Relaxed surfaces of InAs (F-43m)

Miller indices refer to the conventional cell with roughly a = 6.1 Å. A slab's termination, or an adsorbate's site, needn't be the most stable one. Unless it was free, the lattice is the bulk crystal's, which may come from another functional.

A (110) slab (7 As and 7 In atoms), relaxed in r2SCAN:
14
Lattice="4.3199 0 0 0 6.1092 0 0 0 27.2996" pbc="T T F"
As 2.16 1.631 6.916
In 0 0.353 7.652
In 2.16 2.947 9.228
As 0 4.479 9.354
As 2.16 1.461 11.46
In 0 6.029 11.517
In 2.16 2.954 13.65
As 0 4.484 13.65
As 2.16 1.461 15.84
In 0 6.029 15.783
As 0 4.479 17.946
In 2.16 2.947 18.072
In 0 0.353 19.648
As 2.16 1.631 20.383

A (311) slab (16 As and 16 In atoms), relaxed in r2SCAN with the first 12 atoms held:
32
Lattice="7.4823 0 0 2.4941 8.2719 0 0 0 27.6945" pbc="T T F"
As 6.235 2.632 11.315
As 7.482 6.768 11.315
In 4.988 0.752 12.696
In 6.235 4.888 12.696
As 2.494 1.504 13.157
As 3.741 5.64 13.157
In 2.494 3.76 14.538
In 3.741 7.896 14.538
As 6.235 0.376 14.999
As 7.482 4.512 14.999
In 6.235 2.632 16.38
In 7.482 6.768 16.38
As 4.775 0.793 7.386
As 5.994 4.967 7.391
In 7.322 0.79 7.736
In 8.103 3.524 7.674
In 4.958 3 8.895
In 6.384 7.096 8.879
As 2.503 3.791 9.509
As 3.844 7.852 9.518
In 2.479 6.048 10.841
In 1.264 1.873 10.865
As 4.999 7.57 16.791
As 3.726 3.354 16.983
In 4.001 5.668 18.28
In 2.526 1.391 18.393
As 8.924 6.349 18.621
As 7.425 2.268 18.817
In 5.76 0.377 19.642
In 7.133 4.767 19.646
As 3.385 0.262 20.71
As 5.181 6.146 20.679

A (100) slab (10 As and 10 In atoms), relaxed in r2SCAN:
20
Lattice="6.1092 0 0 0 6.1092 0 0 0 29.6131" pbc="T T F"
In 0 0 8.384
As 1.754 1.753 8.583
As 4.355 4.356 8.583
In 3.055 0 10.209
In 0 3.055 10.206
As 4.588 1.523 11.753
As 1.521 4.587 11.753
In 0 0 13.287
In 3.055 3.055 13.27
As 1.533 1.527 14.807
As 4.576 4.582 14.807
In 3.055 0 16.343
In 0 3.055 16.326
As 4.588 1.532 17.86
As 1.521 4.577 17.86
In 0 0 19.407
In 3.055 3.055 19.404
As 1.754 1.301 21.03
As 4.355 4.808 21.03
In 0 3.055 21.229

A (331) slab (11 As and 11 In atoms), relaxed in r2SCAN with the first 10 atoms held:
22
Lattice="4.3199 0 0 2.1599 9.415 0 0 0 28.7059" pbc="T T F"
As 2.16 2.478 11.375
In 4.32 0.991 11.725
As 4.32 5.946 12.776
In 2.16 4.46 13.127
As 0 0 14.178
In 4.32 7.928 14.528
As 2.16 3.469 15.579
In 4.32 1.982 15.93
As 4.32 6.937 16.981
In 2.16 5.451 17.331
As 2.16 1.604 6.994
In 4.32 0.546 7.979
As 4.32 5.024 8.321
In 2.16 3.561 8.832
As 2.16 8.357 10.07
In 4.32 6.801 10.19
As 4.32 0.888 18.39
In 4.32 8.824 18.836
In 4.32 3.021 19.825
As 2.16 4.48 19.921
In 2.16 6.833 21.088
As 4.32 8.231 21.458

A (110) slab (4 As and 4 In atoms), relaxed in RPBE:
8
Lattice="4.4228 0 0 0 6.2548 0 0 0 20.9742" pbc="T T F"
As 2.211 1.579 6.899
In 0 0.285 7.691
In 2.211 2.975 9.221
As 0 4.544 9.465
As 2.211 1.416 11.51
In 0 6.102 11.753
In 2.211 3.413 13.283
As 0 4.706 14.076

A (110) slab (8 As and 8 In atoms), relaxed in RPBE with the first 8 atoms held:
16
Lattice="4.4228 6.2548 0 -4.4228 6.2548 0 0 0 20.9742" pbc="T T F"
As -2.211 7.834 5.649
As 2.211 7.834 5.649
In 0 0.285 6.441
In 0 6.54 6.441
In -2.211 9.229 7.971
In 2.211 9.229 7.971
As 0 4.544 8.215
As 0 10.798 8.215
As -2.211 7.668 10.256
As 2.211 7.668 10.256
In 0 6.099 10.504
In 0 12.355 10.503
In -2.213 3.408 12.031
In 2.211 3.407 12.031
As 0 4.7 12.824
As -0.001 10.956 12.824
